Relaxed point defects in Y3IrO6 (R-3)

Each is one defect in a periodic cell, named by the atoms that it adds and removes. Nearby atoms may have rearranged, and its site needn't be the most stable one. Unless it was free, the lattice is the bulk crystal's, which may come from another functional.

Cr in place of one Y atom (CrIr6O36Y17, atomic moments summing to 2.7 μB), loosely relaxed in r2SCAN:
60
Lattice="4.8345 -8.3737 0 -4.8345 -8.3737 0 0 0 -9.9957" pbc="T T T"
Ir -0.007 -16.693 -9.94
O -1.148 -12.801 -9.254
O 1.851 -11.481 -9.288
O -0.626 -9.413 -9.315
O 0.676 -1.632 -8.901
O 3.195 -7.923 -8.756
O -3.939 -6.893 -8.749
Y 0.906 -7.756 -8.524
Y -2.421 -5.171 -8.493
Y 1.567 -3.779 -8.496
Ir -0.026 -11.206 -8.344
Y 3.359 -10.174 -8.151
Y -2.47 -8.753 -8.147
Cr -0.754 -14.473 -7.97
O -1.09 -6.948 -7.785
O -0.654 -3.925 -7.755
O 1.845 -5.824 -7.628
O 1.177 -9.713 -7.4
O 0.485 -12.986 -7.349
O -1.848 -10.847 -7.348
Ir 0 -5.566 -6.674
O -0.632 -15.053 -6.107
O 3.643 -9.851 -5.997
O -2.969 -8.69 -5.996
O -1.804 -5.317 -5.676
O 0.638 -7.245 -5.624
O 1.078 -4.17 -5.586
Y 1.488 -9.337 -5.251
Y 0.825 -13.417 -5.208
Y -2.376 -10.772 -5.187
Ir 0 -0.015 -5.055
Y 2.366 -5.98 -4.888
Y -1.511 -7.427 -4.822
Y -0.855 -3.346 -4.782
O -1.111 -12.575 -4.431
O 1.736 -11.436 -4.446
O -0.669 -9.516 -4.404
O 2.969 -8.07 -4.099
O -3.651 -6.93 -4.054
O 0.642 -1.739 -3.979
Ir -0.007 -11.18 -3.345
O -1.175 -7.032 -2.671
O 1.843 -5.887 -2.692
O -0.672 -3.824 -2.624
O 0.66 -12.821 -2.27
O 1.111 -9.795 -2.282
O -1.748 -10.929 -2.231
Y 2.488 -7.991 -1.952
Y -3.316 -6.533 -1.907
Y 0.844 -2.219 -1.815
Ir 0.007 -5.59 -1.659
Y -0.824 -8.934 -1.458
Y -1.514 -13.062 -1.428
Y 2.353 -11.566 -1.433
O -0.637 -15.15 -1.176
O 3.722 -9.746 -1.016
O -3.055 -8.602 -1.025
O 0.709 -7.35 -0.694
O 1.204 -4.136 -0.66
O -1.869 -5.315 -0.647
